Relaxed structures from a DFT study of C on N's site in BN (F-43m)

They can include metastable forms and reference structures, such as a clean host or a free molecule. Learned potentials proposed many of the starting structures, and made any amorphous part.

A periodic cell (B128CN127, charge +1), relaxed in DD-r2SCAN (22.4% exact exchange):
256
Lattice="-7.1836 7.1836 7.1836 7.1836 -7.1836 7.1836 7.1836 7.1836 -7.1836" pbc="T T T"
B 7.182 5.388 -5.388
B 5.386 7.184 -5.387
N 8.08 4.489 -4.49
N 6.283 6.285 -4.489
B 5.386 5.388 -3.595
B 8.979 5.386 -3.592
B 7.18 7.181 -3.59
B 5.382 8.976 -3.59
N 8.08 2.696 -2.693
N 2.693 4.491 -2.694
N 6.285 4.489 -2.695
N 4.487 6.285 -2.694
N 8.079 6.284 -2.692
N 6.281 8.078 -2.691
N 4.486 9.876 -2.692
B 10.787 1.806 -1.785
B 5.394 3.584 -1.808
B 8.982 3.593 -1.796
B 3.588 5.391 -1.805
B 7.188 5.384 -1.801
B 5.383 7.184 -1.798
B 3.587 8.982 -1.798
N 0.901 0.901 -0.894
N 8.08 0.899 -0.895
N 11.676 0.901 -0.894
N 2.695 2.695 -0.896
N 6.287 2.691 -0.9
N 9.878 2.696 -0.896
N 0.901 4.493 -0.895
N 4.492 4.487 -0.9
N 8.082 4.489 -0.898
N 2.691 6.288 -0.901
N 6.283 6.283 -0.896
N 4.486 8.078 -0.895
N 2.69 9.883 -0.903
B 0.002 0.001 0.005
B 10.776 0.001 0.002
B 1.795 1.793 0.004
B 5.394 1.784 -0.007
B 8.982 1.796 0.002
B -0.001 3.594 0.003
B 3.612 3.562 -0.03
B 7.195 3.584 -0.007
B 1.785 5.404 -0.013
B 5.417 5.367 -0.03
B 3.574 7.194 -0.013
B 1.791 8.991 -0.013
B 5.384 8.98 0.003
N 0.898 -0.898 0.9
N 4.488 -0.899 0.899
N 8.08 -0.898 0.898
N 11.672 -0.897 0.898
N -0.897 0.899 0.901
N 2.693 0.898 0.9
N 6.285 0.896 0.897
N 9.877 0.898 0.898
N 0.901 2.696 0.901
N 4.492 2.691 0.895
N 8.082 2.693 0.897
N -0.899 4.491 0.899
N 2.691 4.506 0.914
N 6.287 4.487 0.895
N 0.882 6.29 0.881
N 4.472 6.288 0.915
N 8.081 6.285 0.9
N 2.688 8.096 0.881
N 6.282 8.078 0.901
N 0.894 9.881 0.894
N 4.488 9.878 0.899
N 2.692 11.673 0.899
B 3.762 5.216 1.625
B 1.773 7.205 1.742
B 3.59 -1.797 1.797
B 7.182 -1.796 1.797
B 10.773 -1.795 1.795
B 1.793 -0.003 1.799
B 5.386 -0.003 1.797
B 8.979 0 1.795
B -0.004 1.793 1.8
B 3.588 1.786 1.799
B 7.188 1.791 1.792
B 10.775 1.796 1.797
B -1.799 3.591 1.798
B 1.785 3.578 1.812
B 5.417 3.562 1.775
B 8.982 3.593 1.797
B -0.006 5.387 1.796
B 7.192 5.391 1.799
B 5.4 7.194 1.813
B -0.012 8.99 1.784
B 3.591 8.984 1.796
B 1.793 10.777 1.795
N 4.488 -2.694 2.695
N 8.082 -2.692 2.695
N 11.671 -2.693 2.694
N 2.692 -0.899 2.695
N 6.283 -0.898 2.694
N 9.875 -0.897 2.693
N 0.895 0.896 2.697
N 4.487 0.898 2.694
N 8.079 0.899 2.693
N 11.67 0.897 2.695
N -0.904 2.688 2.697
N 2.691 2.69 2.696
N 6.283 2.695 2.692
N 9.876 2.695 2.694
N -2.695 4.49 2.695
N 0.882 4.472 2.699
N 4.473 4.506 2.696
N 8.081 4.491 2.694
N -0.898 6.286 2.695
N 6.288 6.288 2.696
N -2.695 8.082 2.694
N 0.883 8.096 2.704
N 4.506 8.096 2.699
N -0.901 9.879 2.693
N 2.692 9.877 2.695
C 2.541 6.438 2.846
B 3.593 -3.59 3.594
B 7.186 -3.587 3.593
B 5.386 -1.795 3.593
B 8.977 -1.793 3.589
B 3.588 -0.003 3.594
B 7.18 0.001 3.59
B 10.772 0.001 3.589
B 1.788 1.788 3.599
B 5.383 1.793 3.592
B 8.977 1.799 3.59
B -3.594 3.592 3.593
B -0.013 3.579 3.596
B 3.574 3.578 3.602
B 7.185 3.596 3.592
B 1.773 5.333 3.614
B -1.799 5.386 3.594
B 5.4 5.404 3.602
B -3.592 7.183 3.592
B -0.013 7.186 3.594
B 3.645 7.206 3.614
B -1.799 8.979 3.588
B 1.793 8.991 3.594
B -0.001 10.777 3.588
N 4.493 -4.486 4.493
N 8.084 -4.486 4.493
N 2.693 -2.694 4.491
N 6.286 -2.692 4.491
N 4.487 -0.898 4.489
N 8.079 -0.896 4.488
N 2.69 0.896 4.492
N 6.281 0.901 4.486
N 9.874 0.9 4.488
N 0.892 2.687 4.495
N 4.486 2.696 4.486
N 8.078 2.697 4.486
N -0.902 4.486 4.493
N 2.688 4.472 4.505
N 6.282 4.493 4.486
N -2.695 6.285 4.491
N 0.883 6.295 4.504
N 4.506 6.29 4.505
N -4.489 8.083 4.491
N -0.902 8.082 4.491
N 2.683 8.096 4.505
N -2.694 9.877 4.489
B 7.187 -5.384 5.392
B 5.39 -3.588 5.391
B 8.978 -3.588 5.385
B 3.591 -1.795 5.389
B 7.18 -1.792 5.385
B 1.794 -0.003 5.391
B 5.382 0.001 5.385
B 8.972 0.006 5.38
B -0.005 1.791 5.392
B 3.587 1.793 5.391
B 7.178 1.8 5.383
B -1.801 3.588 5.391
B 1.791 3.579 5.4
B 5.384 3.594 5.388
B 8.977 3.596 5.385
B -3.593 5.387 5.389
B -0.012 5.375 5.399
B 3.591 5.387 5.393
B 7.185 5.392 5.391
B -5.386 7.185 5.391
B -1.799 7.18 5.388
B 1.793 7.186 5.4
B 5.399 7.188 5.4
B -3.589 8.974 5.383
B 0.001 8.977 5.386
N 6.288 -4.487 6.289
N 4.489 -2.693 6.287
N 2.692 -0.899 6.287
N 6.279 -0.896 6.281
N 0.894 0.894 6.29
N 4.486 0.899 6.284
N 8.076 0.902 6.279
N -0.902 2.69 6.289
N 2.69 2.688 6.291
N 6.281 2.697 6.282
N -2.696 4.489 6.287
N 0.894 4.486 6.289
N 4.488 4.491 6.286
N 8.079 4.492 6.284
N -4.49 6.286 6.287
N -0.901 6.284 6.288
N 2.692 6.286 6.285
N 6.29 6.288 6.291
N -2.694 8.08 6.286
B 5.39 -5.385 7.188
B 3.594 -3.589 7.187
B 1.798 -1.796 7.185
B 5.385 -1.794 7.183
B 0.002 0 7.188
B 3.59 0 7.185
B 7.171 0.004 7.171
B 1.794 1.792 7.189
B 5.382 1.799 7.181
B -3.595 3.593 7.183
B -0.004 3.588 7.188
B 3.589 3.591 7.186
B 7.179 3.596 7.181
B -5.389 5.388 7.185
B -1.8 5.385 7.187
B 1.793 5.386 7.186
B 5.387 5.39 7.186
B -3.593 7.18 7.185
B -0.001 7.18 7.186
N 4.489 -4.489 8.083
N 2.693 -2.693 8.083
N 4.489 -0.897 8.082
N 2.692 0.897 8.084
N 6.281 0.901 8.078
N 0.896 2.692 8.084
N 4.487 2.695 8.081
N -0.9 4.489 8.083
N 2.692 4.49 8.082
N 6.283 4.491 8.081
B 3.592 -1.795 8.981
B 1.798 0.001 8.983
B 5.385 0.001 8.978
B 0.002 1.798 8.984
B 3.59 1.796 8.98
B -1.796 3.593 8.982
B 1.794 3.592 8.981
B 5.384 3.595 8.977
N 2.694 -0.897 9.879
N 0.899 0.9 9.88
N -0.894 2.699 9.88
N 2.693 2.695 9.878
B 1.798 -1.793 10.777
B 0.007 0.006 10.782
B -1.784 1.808 10.78
B 1.797 1.798 10.777
B 3.59 3.593 10.773
N 2.692 -2.692 11.673
N 0.899 -0.896 11.675
N -0.892 0.902 11.678

A periodic cell (B128CN127, net moment 1 μB), relaxed in DD-r2SCAN (22.4% exact exchange):
256
Lattice="-7.1836 7.1836 7.1836 7.1836 -7.1836 7.1836 7.1836 7.1836 -7.1836" pbc="T T T"
B 7.183 5.387 -5.387
N 4.488 4.491 -4.489
N 8.08 4.489 -4.489
N 6.284 6.285 -4.489
B 7.183 3.591 -3.592
B 10.775 3.591 -3.592
B 5.386 5.388 -3.592
B 8.978 5.386 -3.591
B 7.181 7.183 -3.591
B 5.384 8.977 -3.592
N 4.488 2.694 -2.693
N 8.08 2.695 -2.693
N 2.693 4.491 -2.693
N 6.284 4.49 -2.693
N 9.876 4.489 -2.693
N 4.488 6.286 -2.693
N 8.08 6.285 -2.693
N 6.283 8.08 -2.693
N 4.488 9.877 -2.694
B 10.777 1.799 -1.792
B 5.388 3.59 -1.798
B 8.979 3.591 -1.796
B 3.589 5.39 -1.798
B 7.184 5.387 -1.797
B 5.385 7.184 -1.797
B 3.59 8.982 -1.797
N 0.899 0.898 -0.896
N 4.488 0.898 -0.897
N 8.08 0.899 -0.896
N 11.675 0.899 -0.895
N 2.693 2.694 -0.897
N 6.284 2.694 -0.897
N 9.876 2.696 -0.895
N 4.488 4.49 -0.897
N 8.08 4.49 -0.897
N 2.691 6.287 -0.899
N 6.284 6.285 -0.897
N 4.489 8.082 -0.899
N 2.692 9.883 -0.903
N 0.897 11.674 -0.898
B 0.001 -0.001 0.003
B 3.591 -0.001 0.001
B 7.183 -0.001 0
B 10.775 0 -0.001
B 1.794 1.795 0.002
B 5.388 1.793 -0.001
B 8.979 1.796 0
B 3.595 3.583 -0.009
B 7.185 3.59 -0.001
B 1.787 5.395 -0.004
B 5.396 5.383 -0.009
B 3.583 7.192 -0.004
B 1.795 8.987 -0.007
B -0.001 10.776 0
N 0.898 -0.898 0.9
N 4.488 -0.898 0.899
N 8.08 -0.898 0.898
N 11.672 -0.898 0.898
N -0.899 0.897 0.899
N 2.693 0.898 0.899
N 6.284 0.898 0.899
N 9.876 0.898 0.898
N 0.897 2.692 0.898
N 4.488 2.694 0.899
N 8.08 2.694 0.899
N 11.671 2.694 0.899
N 2.689 4.493 0.902
N 6.284 4.49 0.899
N 0.881 6.288 0.879
N 4.485 6.289 0.902
N 2.691 8.097 0.879
N 0.896 9.88 0.896
N -0.899 11.674 0.899
B 3.651 5.327 1.736
B 3.59 -1.797 1.797
B 7.183 -1.795 1.796
B 10.774 -1.796 1.796
B 1.794 -0.001 1.798
B 5.386 -0.001 1.797
B 8.978 0 1.795
B 12.57 -0.001 1.796
B -0.003 1.794 1.797
B 3.589 1.794 1.799
B 7.184 1.795 1.795
B 10.774 1.796 1.796
B 1.787 3.587 1.804
B 5.396 3.583 1.792
B 8.979 3.593 1.797
B -0.001 5.386 1.795
B 7.185 5.39 1.799
B -1.796 7.183 1.796
B 1.787 7.191 1.761
B 5.391 7.192 1.804
B -0.004 8.983 1.794
B 3.592 8.979 1.795
B 1.795 10.774 1.796
N 4.489 -2.694 2.694
N 8.082 -2.692 2.694
N 2.692 -0.899 2.695
N 6.284 -0.898 2.694
N 9.876 -0.897 2.694
N 0.896 0.896 2.695
N 4.488 0.898 2.694
N 8.08 0.899 2.693
N 11.67 0.896 2.694
N -0.905 2.688 2.695
N 2.691 2.692 2.696
N 6.284 2.694 2.694
N 9.876 2.694 2.694
N -2.695 4.49 2.694
N 0.881 4.47 2.696
N 4.485 4.493 2.698
N 8.08 4.491 2.694
N -0.898 6.285 2.694
N 6.286 6.287 2.696
N -2.695 8.082 2.695
N 0.886 8.092 2.694
N 4.508 8.097 2.696
N -0.902 9.88 2.694
N 2.693 9.877 2.694
C 2.636 6.343 2.751
B 7.185 -3.589 3.592
B 10.774 -3.591 3.592
B 5.386 -1.796 3.592
B 8.978 -1.794 3.591
B 3.589 -0.001 3.593
B 7.181 0 3.591
B 10.773 0 3.591
B 1.792 1.793 3.595
B 5.385 1.795 3.593
B 8.978 1.797 3.591
B -3.593 3.592 3.592
B -0.008 3.584 3.592
B 3.583 3.587 3.6
B 7.184 3.593 3.593
B -1.796 5.387 3.592
B 1.787 5.352 3.6
B 5.391 5.395 3.6
B -3.592 7.184 3.592
B 0.001 7.183 3.591
B 3.626 7.191 3.6
B -1.797 8.979 3.592
B 1.796 8.978 3.591
N 4.491 -4.487 4.492
N 8.082 -4.488 4.491
N 6.285 -2.693 4.49
N 4.487 -0.898 4.489
N 8.08 -0.897 4.489
N 2.692 0.896 4.491
N 6.283 0.898 4.488
N 9.875 0.899 4.489
N 0.894 2.689 4.493
N 4.489 2.692 4.49
N 8.08 2.695 4.488
N -0.902 4.487 4.491
N 2.691 4.47 4.506
N 6.286 4.49 4.49
N -2.695 6.286 4.49
N 0.887 6.286 4.501
N 4.508 6.288 4.506
N -4.49 8.082 4.491
N -0.9 8.082 4.491
N 2.693 8.092 4.501
B 7.184 -5.387 5.389
B 5.387 -3.591 5.388
B 8.978 -3.59 5.387
B 3.59 -1.797 5.388
B 7.18 -1.795 5.386
B 1.794 -0.001 5.389
B 5.384 -0.001 5.386
B 8.976 0.003 5.386
B -0.002 1.794 5.389
B 3.59 1.794 5.39
B 7.181 1.797 5.386
B -1.798 3.591 5.388
B 1.795 3.584 5.395
B 5.386 3.592 5.389
B 8.979 3.595 5.386
B -3.592 5.388 5.388
B -0.004 5.385 5.391
B 3.592 5.386 5.388
B 7.184 5.389 5.39
B -5.388 7.184 5.389
B -1.797 7.183 5.388
B 1.796 7.183 5.386
B 5.394 7.183 5.395
B -3.592 8.978 5.387
B 0 8.978 5.387
N 6.285 -4.489 6.287
N 4.488 -2.694 6.286
N 8.08 -2.694 6.285
N 2.692 -0.899 6.287
N 6.279 -0.898 6.28
N 0.896 0.896 6.288
N 4.488 0.897 6.286
N 8.078 0.901 6.281
N -0.9 2.693 6.287
N 2.692 2.688 6.292
N 6.284 2.694 6.285
N -2.695 4.491 6.286
N 0.896 4.487 6.289
N 4.49 4.488 6.288
N -4.49 6.286 6.287
N -0.902 6.286 6.289
N 2.693 6.285 6.285
N 6.29 6.286 6.292
B 5.387 -5.388 7.185
B 3.591 -3.591 7.185
B 7.181 -3.592 7.184
B 1.795 -1.796 7.185
B 5.385 -1.796 7.183
B 0 0.001 7.186
B 3.591 -0.001 7.185
B 7.175 -0.001 7.176
B -1.797 1.797 7.184
B 1.795 1.794 7.187
B 5.386 1.796 7.184
B -3.593 3.593 7.183
B -0.001 3.591 7.185
B 3.591 3.591 7.185
B -5.388 5.388 7.185
B -1.798 5.388 7.185
B 1.795 5.387 7.183
B 5.388 5.387 7.185
N 2.693 -2.693 8.083
N 6.282 -2.695 8.081
N 0.897 -0.898 8.083
N 4.489 -0.898 8.082
N -0.898 0.898 8.082
N 2.693 0.896 8.084
N 6.282 0.899 8.08
N -2.694 2.696 8.081
N 0.897 2.693 8.083
N 4.488 2.694 8.083
N -4.491 4.49 8.082
N -0.899 4.491 8.082
N 2.693 4.49 8.082
B 5.385 -3.593 8.98
B 3.591 -1.796 8.98
B 1.796 0 8.981
B 0.001 1.798 8.981
B 3.591 1.796 8.981
B -1.796 3.593 8.98
B 1.795 3.592 8.98
B 5.386 3.593 8.98
N 2.693 -0.897 9.879
N 0.898 0.899 9.879
N -0.893 2.699 9.878
N 2.693 2.694 9.878
B 1.796 -1.794 10.776
B 0.001 0.003 10.779
B -1.789 1.803 10.775
B 1.796 1.797 10.776
N 2.693 -2.692 11.672
N 0.898 -0.897 11.675
N -0.894 0.901 11.677

A periodic cell (B128CN127, charge -1), relaxed in DD-r2SCAN (22.4% exact exchange):
256
Lattice="-7.1836 7.1836 7.1836 7.1836 -7.1836 7.1836 7.1836 7.1836 -7.1836" pbc="T T T"
B 7.183 5.386 -5.386
N 4.487 4.491 -4.489
N 8.08 4.49 -4.488
N 6.284 6.286 -4.489
B 3.59 3.593 -3.59
B 7.181 3.592 -3.589
B 5.386 5.389 -3.59
B 8.979 5.387 -3.591
B 3.59 7.183 -3.591
B 5.386 8.979 -3.594
N 4.487 2.695 -2.693
N 8.077 2.698 -2.69
N 6.284 4.492 -2.693
N 9.875 4.49 -2.693
N 4.489 6.287 -2.694
N 2.694 8.082 -2.694
B 3.588 1.796 -1.796
B 7.181 1.797 -1.794
B 10.768 1.795 -1.796
B 5.384 3.594 -1.793
B 8.976 3.592 -1.794
B 3.589 5.389 -1.791
B 7.183 5.39 -1.796
B 1.796 7.182 -1.791
B 5.388 7.186 -1.795
B 3.593 8.981 -1.795
B 1.797 10.776 -1.796
N 4.487 0.898 -0.897
N 8.077 0.901 -0.893
N 11.672 0.898 -0.896
N 2.691 2.689 -0.902
N 6.282 2.696 -0.895
N 9.875 2.699 -0.893
N 4.488 4.49 -0.899
N 8.08 4.492 -0.897
N 2.693 6.286 -0.898
N 6.289 6.287 -0.902
N 4.492 8.085 -0.902
N 2.694 9.882 -0.902
N 0.899 11.673 -0.897
B 3.59 0.001 0.001
B 7.181 0.002 0
B 1.792 1.796 -0.001
B 5.384 1.798 0.003
B 8.976 1.797 0
B 12.568 1.793 -0.002
B 3.584 3.592 0.001
B 7.18 3.594 0.003
B 10.772 3.592 0.001
B 1.793 5.386 0.007
B 5.386 5.394 0.001
B 8.977 5.389 0.001
B -0.001 7.177 0.001
B 3.592 7.185 0.007
B 1.801 8.979 0.001
B 0.001 10.773 0.003
B 1.796 12.57 0.001
B -0.001 14.365 0.001
N 0.898 -0.899 0.9
N 4.487 -0.897 0.9
N 8.08 -0.897 0.899
N 11.672 -0.899 0.899
N 2.692 0.898 0.899
N 6.284 0.898 0.9
N 9.875 0.898 0.899
N 13.467 0.896 0.898
N 0.894 2.69 0.895
N 4.488 2.692 0.899
N 8.08 2.695 0.901
N 11.67 2.693 0.898
N 2.692 4.475 0.883
N 6.286 4.49 0.899
N 0.882 6.285 0.883
N 4.504 6.287 0.883
N 2.694 8.097 0.883
N 0.897 9.879 0.899
N -0.898 11.673 0.9
B 3.591 -1.797 1.797
B 7.183 -1.795 1.795
B 10.774 -1.796 1.796
B 1.795 0.001 1.797
B 5.386 0.001 1.797
B 8.978 0 1.796
B 12.569 -0.001 1.795
B -0.002 1.796 1.794
B 3.589 1.8 1.798
B 7.183 1.796 1.799
B 10.773 1.795 1.795
B 1.793 3.599 1.795
B 5.386 3.592 1.803
B 8.977 3.593 1.797
B 0.006 5.386 1.795
B 3.585 5.394 1.802
B 7.178 5.389 1.798
B -1.793 7.182 1.798
B 1.801 7.178 1.802
B 5.38 7.185 1.795
B -0.001 8.979 1.803
B 3.592 8.973 1.795
B -1.797 10.776 1.799
B 1.796 10.771 1.798
N 4.489 -2.694 2.693
N 8.082 -2.693 2.694
N 2.693 -0.898 2.694
N 6.285 -0.898 2.694
N 9.876 -0.898 2.694
N 0.897 0.898 2.693
N 4.489 0.898 2.695
N 8.082 0.897 2.695
N 11.671 0.897 2.694
N -0.904 2.689 2.693
N 2.693 2.694 2.694
N 6.289 2.689 2.696
N 9.876 2.694 2.694
N 0.882 4.475 2.693
N 4.504 4.475 2.695
N 8.081 4.49 2.695
N -0.899 6.286 2.694
C 2.693 6.286 2.694
N 6.285 6.286 2.694
N -2.695 8.082 2.695
N 0.882 8.097 2.695
N 4.504 8.097 2.693
N -0.904 9.882 2.696
N 2.693 9.878 2.694
B 5.386 -1.797 3.591
B 8.979 -1.796 3.593
B 0 0.001 3.591
B 3.591 0.001 3.592
B 7.183 -0.001 3.594
B 1.796 1.8 3.591
B 5.388 1.796 3.595
B 8.979 1.795 3.594
B -3.592 3.593 3.591
B -0.001 3.592 3.586
B 3.592 3.599 3.594
B 7.182 3.591 3.595
B -1.793 5.389 3.591
B 1.801 5.394 3.586
B 5.38 5.386 3.594
B 8.978 5.388 3.592
B -3.592 7.183 3.592
B 0.006 7.185 3.594
B 3.585 7.178 3.586
B 7.178 7.182 3.591
B -1.797 8.981 3.595
B 1.793 8.973 3.594
B 5.386 8.979 3.586
B 3.589 10.771 3.591
N 4.488 -4.488 4.49
N 6.284 -2.694 4.488
N 9.875 -2.694 4.49
N 0.898 -0.897 4.489
N 4.487 -0.899 4.489
N 8.08 -0.899 4.49
N -0.898 0.899 4.488
N 2.694 0.898 4.49
N 6.285 0.896 4.491
N -2.695 2.695 4.488
N 0.897 2.692 4.49
N 4.492 2.69 4.493
N 8.082 2.693 4.491
N -4.49 4.491 4.489
N -0.901 4.49 4.49
N 2.694 4.475 4.505
N 6.289 4.487 4.493
N -2.695 6.287 4.49
N 0.882 6.287 4.505
N 4.504 6.285 4.505
N 8.081 6.285 4.49
N -0.903 8.085 4.493
N 2.692 8.097 4.505
B 5.384 -3.594 5.386
B 8.976 -3.593 5.388
B 3.59 -1.797 5.387
B 7.181 -1.798 5.388
B 1.796 0.001 5.387
B 5.386 -0.002 5.388
B 0.001 1.798 5.386
B 3.593 1.796 5.389
B 7.185 1.793 5.391
B -1.795 3.594 5.386
B 1.801 3.592 5.388
B 5.388 3.59 5.39
B -3.592 5.389 5.387
B -0.001 5.394 5.388
B 3.592 5.386 5.381
B 7.182 5.385 5.389
B -1.797 7.186 5.389
B 1.793 7.185 5.381
B 5.386 7.177 5.388
N 6.282 -4.492 6.284
N 4.487 -2.694 6.285
N 8.077 -2.697 6.282
N 2.693 -0.898 6.286
N 6.28 -0.9 6.281
N 0.899 0.899 6.285
N 4.489 0.896 6.287
N 8.081 0.898 6.284
N -0.897 2.696 6.284
N 2.694 2.689 6.291
N 6.287 2.692 6.288
N -2.694 4.492 6.285
N 0.897 4.49 6.288
N 4.492 4.487 6.29
N -4.491 6.286 6.286
N -0.904 6.287 6.291
N 2.693 6.286 6.286
N 6.289 6.284 6.291
B 7.181 -3.593 7.183
B 5.387 -1.798 7.183
B -0.001 0.002 7.183
B 3.592 -0.001 7.185
B -1.795 1.798 7.183
B 1.797 1.796 7.184
B 5.389 1.793 7.187
B -3.591 3.592 7.183
B 0.001 3.594 7.182
B 3.593 3.591 7.184
B -1.797 5.39 7.184
B 1.796 5.389 7.18
B 5.388 5.385 7.184
B 3.589 7.182 7.18
N 2.692 -2.693 8.083
N 6.28 -2.697 8.079
N 0.897 -0.897 8.082
N 4.488 -0.899 8.082
N -0.895 0.901 8.079
N 2.693 0.897 8.083
N 6.283 0.898 8.082
N -2.692 2.698 8.079
N 0.899 2.695 8.082
N 4.489 2.693 8.084
N -4.49 4.49 8.082
N -0.898 4.492 8.082
N 2.694 4.49 8.082
B 5.387 -3.593 8.978
B 3.591 -1.796 8.98
B 1.794 0 8.98
B -0.001 1.797 8.978
B 3.592 1.795 8.981
B -1.796 3.592 8.978
B 1.796 3.593 8.979
N 4.488 -2.694 9.877
N 2.693 -0.898 9.878
N 0.897 0.898 9.877
N -0.894 2.699 9.876
N 2.693 2.694 9.878
B 1.793 1.795 10.775
B -0.001 3.592 10.774
N -0.897 0.898 11.674
N 2.692 0.897 11.673
N 0.896 2.693 11.672
B 1.793 -0.001 12.571
B -0.004 1.793 12.569
N 0.896 0.896 13.469
